Relaxed crystal structures

Ba4Rh (Cmmm), relaxed in r2SCAN+rVV10:
{"group": "Cmmm", "cell": {"a": 9.158, "b": 12.103, "c": 4.57}, "sites": [["Ba", "4g", 0.2747, 0, 0], ["Ba", "4j", 0, 0.2551, 0.5], ["Rh", "2c", 0.5, 0, 0.5]]}

BaLaSn (I4/mmm), relaxed in r2SCAN+rVV10:
{"group": "I4/mmm", "cell": {"a": 5.059, "c": 18.569}, "sites": [["Ba", "4e", 0, 0, 0.1804], ["La", "4c", 0, 0.5, 0], ["Sn", "4e", 0, 0, 0.3777]]}

Ba4Sr3Zn (P4/mmm), relaxed in r2SCAN+rVV10:
{"group": "P4/mmm", "cell": {"a": 4.167, "c": 24.383}, "sites": [["Ba", "2g", 0, 0, 0.1401], ["Ba", "2g", 0, 0, 0.4224], ["Sr", "1c", 0.5, 0.5, 0], ["Sr", "2h", 0.5, 0.5, 0.2786], ["Zn", "1d", 0.5, 0.5, 0.5]]}

Ba4Sr3Zn (Cm), relaxed in r2SCAN+rVV10:
{"group": "Cm", "cell": {"a": 21.569, "b": 4.324, "c": 10.959, "beta": 121.42}, "sites": [["Zn", "2a", 0, 0.5, 0], ["Sr", "2a", 0.1307, 0, 0.2136], ["Sr", "2a", 0.926, 0, 0.1095], ["Sr", "2a", 0.998, 0, 0.7726], ["Ba", "2a", 0.0822, 0.5, 0.5075], ["Ba", "2a", 0.8062, 0.5, 0.7141], ["Ba", "2a", 0.2007, 0.5, 0.9536], ["Ba", "2a", 0.3541, 0, 0.37]]}

Ba12PtAu6 (R-3), relaxed in r2SCAN+rVV10:
{"group": "R-3", "cell": {"a": 14.332, "c": 13.536}, "sites": [["Ba", "18f", 0.0273, 0.2154, 0.3938], ["Ba", "18f", 0.0408, 0.2, 0.8819], ["Pt", "3a", 0, 0, 0], ["Au", "18f", 0.0461, 0.2673, 0.6456]]}

BaRhAs (P213), relaxed in r2SCAN+rVV10:
{"group": "P2_13", "cell": {"a": 6.658}, "sites": [["Ba", "4a", 0.1151, 0.1151, 0.1151], ["Rh", "4a", 0.8437, 0.8437, 0.8437], ["As", "4a", 0.4078, 0.4078, 0.4078]]}

BaRhAs (P63/mmc), relaxed in r2SCAN+rVV10:
{"group": "P6_3/mmc", "cell": {"a": 4.22, "c": 9.717}, "sites": [["Ba", "2a", 0, 0, 0], ["Rh", "2c", "1/3", "2/3", 0.25], ["As", "2d", "1/3", "2/3", 0.75]]}

Ba2Au3Sn (Pmm2), relaxed in r2SCAN+rVV10:
{"group": "Pmm2", "cell": {"a": 4.183, "b": 4.894, "c": 8.403}, "sites": [["Ba", "1a", 0, 0, 0], ["Ba", "1b", 0, 0.5, 0.4637], ["Au", "1c", 0.5, 0, 0.3204], ["Au", "1c", 0.5, 0, 0.66], ["Au", "1d", 0.5, 0.5, 0.1388], ["Sn", "1d", 0.5, 0.5, 0.8029]]}
